Relaxed structures from a DFT study of MoOCl3 adsorbed on Si-terminated hexagonal MoSi2(10-11)

They can include metastable forms and reference structures, such as a clean host or a free molecule. Learned potentials proposed many of the starting structures, and made any amorphous part.

A slab (Cl3Mo19OSi42), relaxed in rev-vdW-DF2 with the first 27 atoms held:
65
Lattice="10.3614 0 0 -1.1248 10.3002 0 0 0 22.5" pbc="T T F"
Si 4.466 0.665 6
Si 9.451 2.389 6.018
Si 7.545 4.098 6
Si 2.169 5.822 6.018
Si 0.262 7.532 6
Si 5.248 9.255 6.018
Si 1.502 1.751 6.596
Si 4.58 5.184 6.596
Si 7.659 8.617 6.596
Si 7.383 1.099 7.139
Mo 5.476 2.832 7.148
Si 0.1 4.532 7.139
Mo 8.555 6.265 7.148
Si 3.179 7.965 7.139
Mo 1.273 9.699 7.148
Mo 9.818 0.487 7.717
Mo 2.536 3.92 7.717
Mo 5.614 7.354 7.717
Si 3.408 1.566 8.296
Mo 8.417 3.292 8.287
Si 6.487 4.999 8.296
Mo 1.134 6.726 8.287
Si -0.796 8.433 8.296
Mo 4.213 10.159 8.287
Si 0.491 2.657 8.839
Si 3.57 6.09 8.839
Si 6.649 9.524 8.839
Si 1.392 0.385 9.39
Si 6.383 2.085 9.406
Si 4.48 3.78 9.366
Si 9.427 5.53 9.427
Si 7.551 7.233 9.359
Si 2.153 8.976 9.397
Si 8.794 1.46 10.056
Si 1.443 4.911 10.077
Si 4.554 8.333 10.081
Si 4.309 0.794 10.543
Mo 5.418 5.964 10.482
Mo 8.502 9.404 10.474
Mo 2.387 2.568 10.573
Si 7.345 4.254 10.623
Si 0.048 7.676 10.561
Mo 9.786 3.607 11.136
Mo 2.463 7.116 11.104
Mo 6.734 0.169 11.203
Mo 5.291 3.01 11.645
Si 3.407 4.836 11.627
Mo 8.308 6.487 11.623
Mo 1.077 9.884 11.612
Si 6.522 8.181 11.723
Si 0.279 1.226 11.841
Si 7.756 2.332 12.188
Si 0.32 5.936 12.327
Si 3.51 9.203 12.282
Si 3.373 1.367 12.827
Si 1.27 3.762 12.835
Si 9.387 8.59 12.836
Si 8.826 0 12.875
Si 6.257 5.677 12.995
Si 4.145 6.819 13.056
O 5.651 4.11 13.419
Mo 3.645 3.533 13.776
Cl 1.31 2.896 14.83
Cl 3.218 5.964 14.894
Cl 4.497 2.986 15.886

A slab (Cl3Mo19OSi42), relaxed in rev-vdW-DF2 with the first 27 atoms held:
65
Lattice="10.3614 0 0 -1.1248 10.3002 0 0 0 22.5" pbc="T T F"
Si 4.466 0.665 6
Si 9.451 2.389 6.018
Si 7.545 4.098 6
Si 2.169 5.822 6.018
Si 0.262 7.532 6
Si 5.248 9.255 6.018
Si 1.502 1.751 6.596
Si 4.58 5.184 6.596
Si 7.659 8.617 6.596
Si 7.383 1.099 7.139
Mo 5.476 2.832 7.148
Si 0.1 4.532 7.139
Mo 8.555 6.265 7.148
Si 3.179 7.965 7.139
Mo 1.273 9.699 7.148
Mo 9.818 0.487 7.717
Mo 2.536 3.92 7.717
Mo 5.614 7.354 7.717
Si 3.408 1.566 8.296
Mo 8.417 3.292 8.287
Si 6.487 4.999 8.296
Mo 1.134 6.726 8.287
Si -0.796 8.433 8.296
Mo 4.213 10.159 8.287
Si 0.491 2.657 8.839
Si 3.57 6.09 8.839
Si 6.649 9.524 8.839
Si 1.392 0.37 9.373
Si 6.371 2.098 9.415
Si 4.458 3.807 9.379
Si 9.445 5.55 9.444
Si 7.537 7.231 9.381
Si 2.161 8.957 9.415
Si 8.769 1.458 10.068
Si 1.471 4.909 10.09
Si 4.588 8.347 10.064
Si 4.297 0.804 10.491
Mo 5.461 5.987 10.495
Si 0.081 7.697 10.541
Mo 8.512 9.396 10.467
Mo 2.293 2.532 10.579
Si 7.315 4.231 10.564
Mo 6.733 0.188 11.195
Mo 9.734 3.622 11.176
Mo 2.544 7.062 11.162
Mo 5.225 3.025 11.605
Mo 1.076 9.89 11.601
Mo 8.383 6.541 11.697
Si 0.28 1.223 11.805
Si 6.44 8.136 11.812
Si 3.292 4.664 11.898
Si 3.497 9.318 12.238
Si 7.607 2.403 12.367
Si 0.573 6.262 12.447
Si 8.779 0.01 12.813
Si 3.462 1.523 12.755
Si 9.398 8.693 12.818
Si 1.331 3.624 12.886
Si 5.886 4.989 12.934
Si 4.55 6.911 12.856
O 7.485 5.458 13.338
Mo 9.374 4.743 13.47
Cl 2.004 2.375 14.59
Cl 8.107 2.713 14.557
Cl -0.058 5.172 15.578

A slab (Cl3Mo19OSi42), relaxed in rev-vdW-DF2 with the first 27 atoms held:
65
Lattice="10.3614 0 0 -1.1248 10.3002 0 0 0 22.5" pbc="T T F"
Si 4.466 0.665 6
Si 9.451 2.389 6.018
Si 7.545 4.098 6
Si 2.169 5.822 6.018
Si 0.262 7.532 6
Si 5.248 9.255 6.018
Si 1.502 1.751 6.596
Si 4.58 5.184 6.596
Si 7.659 8.617 6.596
Si 7.383 1.099 7.139
Mo 5.476 2.832 7.148
Si 0.1 4.532 7.139
Mo 8.555 6.265 7.148
Si 3.179 7.965 7.139
Mo 1.273 9.699 7.148
Mo 9.818 0.487 7.717
Mo 2.536 3.92 7.717
Mo 5.614 7.354 7.717
Si 3.408 1.566 8.296
Mo 8.417 3.292 8.287
Si 6.487 4.999 8.296
Mo 1.134 6.726 8.287
Si -0.796 8.433 8.296
Mo 4.213 10.159 8.287
Si 0.491 2.657 8.839
Si 3.57 6.09 8.839
Si 6.649 9.524 8.839
Si 1.389 0.373 9.366
Si 6.369 2.106 9.45
Si 4.466 3.8 9.38
Si 9.449 5.534 9.424
Si 7.548 7.233 9.356
Si 2.168 8.96 9.424
Si 8.757 1.471 10.104
Si 1.5 4.924 10.077
Si 4.579 8.352 10.099
Mo 8.502 9.389 10.45
Mo 2.384 2.561 10.488
Mo 5.431 5.978 10.469
Si 4.247 0.799 10.557
Si 7.359 4.262 10.576
Si 0.071 7.695 10.579
Mo 9.815 3.629 11.158
Mo 2.523 7.078 11.209
Mo 6.691 0.205 11.266
Mo 8.348 6.475 11.592
Mo 1.014 9.901 11.599
Mo 5.301 3.088 11.687
Si 3.378 4.719 11.803
Si 6.477 8.127 11.846
Si 0.172 1.215 11.898
Si 0.388 5.889 12.244
Si 7.804 2.613 12.389
Si 3.412 9.299 12.393
Si 1.455 3.501 12.829
Si 6.316 5.215 12.833
Si 4.581 6.87 12.816
Si 9.381 8.569 12.834
Si 2.756 1.562 12.921
Si 7.644 10.287 12.943
O 4.362 2.05 13.286
Mo 6.17 1.31 13.655
Cl 3.702 9.627 14.655
Cl 8.064 0.219 15.021
Cl 6.326 2.843 15.46

A slab (Cl3Mo19OSi42), relaxed in rev-vdW-DF2 with the first 27 atoms held:
65
Lattice="10.3614 0 0 -1.1248 10.3002 0 0 0 22.5" pbc="T T F"
Si 4.466 0.665 6
Si 9.451 2.389 6.018
Si 7.545 4.098 6
Si 2.169 5.822 6.018
Si 0.262 7.532 6
Si 5.248 9.255 6.018
Si 1.502 1.751 6.596
Si 4.58 5.184 6.596
Si 7.659 8.617 6.596
Si 7.383 1.099 7.139
Mo 5.476 2.832 7.148
Si 0.1 4.532 7.139
Mo 8.555 6.265 7.148
Si 3.179 7.965 7.139
Mo 1.273 9.699 7.148
Mo 9.818 0.487 7.717
Mo 2.536 3.92 7.717
Mo 5.614 7.354 7.717
Si 3.408 1.566 8.296
Mo 8.417 3.292 8.287
Si 6.487 4.999 8.296
Mo 1.134 6.726 8.287
Si -0.796 8.433 8.296
Mo 4.213 10.159 8.287
Si 0.491 2.657 8.839
Si 3.57 6.09 8.839
Si 6.649 9.524 8.839
Si 1.39 0.365 9.387
Si 6.362 2.08 9.423
Si 4.465 3.8 9.378
Si 9.448 5.522 9.409
Si 7.542 7.238 9.366
Si 2.169 8.992 9.455
Si 1.48 4.87 10.047
Si 8.785 1.48 10.074
Si 4.557 8.355 10.059
Mo 2.359 2.523 10.475
Si 7.372 4.234 10.493
Si 0.011 7.669 10.527
Mo 8.547 9.428 10.497
Si 4.313 0.793 10.598
Mo 5.367 5.969 10.571
Mo 6.748 0.217 11.175
Mo 9.803 3.616 11.196
Mo 2.383 7.05 11.186
Mo 5.264 3.047 11.617
Mo 8.321 6.462 11.6
Mo 1.14 9.972 11.705
Si 0.31 1.26 11.819
Si 3.336 4.678 11.811
Si 6.476 8.173 11.836
Si 7.693 2.444 12.239
Si 0.308 5.806 12.327
Si 4.446 7.339 12.64
Si 6.585 4.943 12.708
Si 3.217 1.838 12.81
Si 1.501 3.463 12.826
Si 3.669 9.884 12.833
Si 8.805 0.068 12.882
Si 9.016 8.439 12.913
O 0.264 8.892 13.343
Mo 2.049 7.949 13.431
Cl 0.692 6.193 14.606
Cl 3.933 6.784 14.714
Cl 5.182 0.075 14.903
